Relaxed structures from a DFT study of AlMe3 adsorbed on a free monolayer of MoS2

They can include metastable forms and reference structures, such as a clean host or a free molecule. Learned potentials proposed many of the starting structures, and made any amorphous part.

A slab (AlC3H9Mo16S32), relaxed in r2SCAN+rVV10 with the first atom held:
61
Lattice="12.6927 0 0 -6.3464 10.9922 0 0 0 24" pbc="T T F"
S 1.587 0.916 5
S 4.755 0.919 4.981
S 7.931 0.916 4.973
S 11.111 0.919 4.977
S 0 3.658 4.981
S 3.173 3.659 4.978
S 6.347 3.663 4.974
S 9.52 3.665 4.974
S -1.586 6.41 4.974
S 1.587 6.411 4.974
S 4.761 6.413 4.974
S 7.932 6.412 4.974
S -3.178 9.162 4.978
S -0.001 9.16 4.973
S 3.174 9.161 4.973
S 6.352 9.162 4.98
Mo -0.005 1.834 6.546
Mo 3.178 1.835 6.546
Mo 6.346 1.832 6.532
Mo 9.518 1.832 6.527
Mo -1.587 4.579 6.532
Mo 1.587 4.58 6.53
Mo 4.761 4.581 6.528
Mo 7.933 4.58 6.53
Mo -3.173 7.326 6.527
Mo 0 7.328 6.529
Mo 3.174 7.328 6.529
Mo 6.347 7.328 6.532
Mo -4.759 10.07 6.546
Mo -1.586 10.076 6.53
Mo 1.586 10.076 6.529
Mo 4.76 10.076 6.53
S 1.587 0.916 8.108
S 4.767 0.912 8.093
S 7.933 0.915 8.085
S 11.093 0.913 8.082
S 0 3.671 8.093
S 3.177 3.676 8.083
S 6.346 3.665 8.087
S 9.518 3.663 8.086
S -1.586 6.412 8.085
S 1.587 6.413 8.085
S 4.759 6.412 8.085
S 7.934 6.411 8.087
S -3.164 9.15 8.083
S 0.001 9.159 8.085
S 3.172 9.16 8.085
S 6.34 9.156 8.093
H -0.699 2.168 10.729
H 3.814 2.264 10.719
H -4.699 9.293 10.716
Al 1.586 0.909 10.941
H 11.71 0.443 10.994
H 2.466 3.368 11.021
H -3.068 9.911 11.007
C -0.318 1.276 11.233
C 2.859 2.373 11.238
C -4.125 10.068 11.23
H -0.431 1.466 12.309
H 3.094 2.357 12.312
H -4.25 9.874 12.305

A slab (AlC3H9Mo16S32), relaxed in r2SCAN+rVV10 with the first atom held:
61
Lattice="12.6927 0 0 -6.3464 10.9922 0 0 0 24" pbc="T T F"
S 1.587 0.916 5
S 4.762 0.919 5.001
S 7.928 0.919 5.005
S 11.104 0.917 5
S 0.002 3.662 4.996
S 3.177 3.666 5.004
S 6.345 3.664 5.023
S 9.514 3.665 5
S -1.589 6.413 4.995
S 1.585 6.41 4.995
S 4.76 6.407 5
S 7.931 6.406 5.004
S -3.177 9.158 4.996
S 0.001 9.16 4.995
S 3.172 9.164 4.996
S 6.345 9.158 5
Mo -1.585 4.58 6.548
Mo 3.17 7.33 6.548
Mo -1.588 10.073 6.548
Mo -0.001 1.832 6.554
Mo 3.173 1.832 6.556
Mo 6.345 1.825 6.569
Mo 9.518 1.832 6.556
Mo 1.586 4.58 6.554
Mo 4.754 4.583 6.569
Mo 7.938 4.582 6.569
Mo -3.174 7.327 6.554
Mo -0.001 7.328 6.55
Mo 6.345 7.327 6.556
Mo -4.761 10.075 6.554
Mo 1.585 10.076 6.554
Mo 4.758 10.076 6.554
S 1.585 0.915 8.111
S 4.752 0.902 8.105
S 7.936 0.91 8.118
S 11.106 0.915 8.111
S -0.001 3.665 8.108
S 3.165 3.663 8.118
S 6.345 3.664 8.131
S 9.534 3.664 8.104
S -1.585 6.411 8.107
S 1.585 6.414 8.107
S 4.75 6.425 8.104
S 7.935 6.418 8.118
S -3.173 9.159 8.108
S -0.003 9.158 8.107
S 3.171 9.159 8.108
S 6.345 9.16 8.111
H 4.21 2.155 10.809
H 8.726 2.576 10.816
H 6.105 6.271 10.809
H 5.656 1.145 10.934
Al 6.346 3.666 10.933
H 8.871 4.335 10.93
H 4.507 5.524 10.935
C 5.212 2.095 11.241
C 8.273 3.475 11.241
C 5.552 5.433 11.24
H 5.074 2.036 12.329
H 8.394 3.393 12.33
H 5.572 5.581 12.329

The free adsorbate (AlC3H9), relaxed in r2SCAN+rVV10:
13
AlC3H9
Al 0 0 0
C -1.137 -1.588 0.001
H -1.801 -1.596 0.872
H -0.583 -2.529 0.003
H -1.799 -1.599 -0.872
C -0.806 1.779 -0.001
H -1.898 1.77 0.004
H -0.487 2.354 -0.877
H -0.479 2.36 0.867
C 1.943 -0.191 0.001
H 2.482 0.759 0.003
H 2.282 -0.762 0.871
H 2.283 -0.758 -0.872
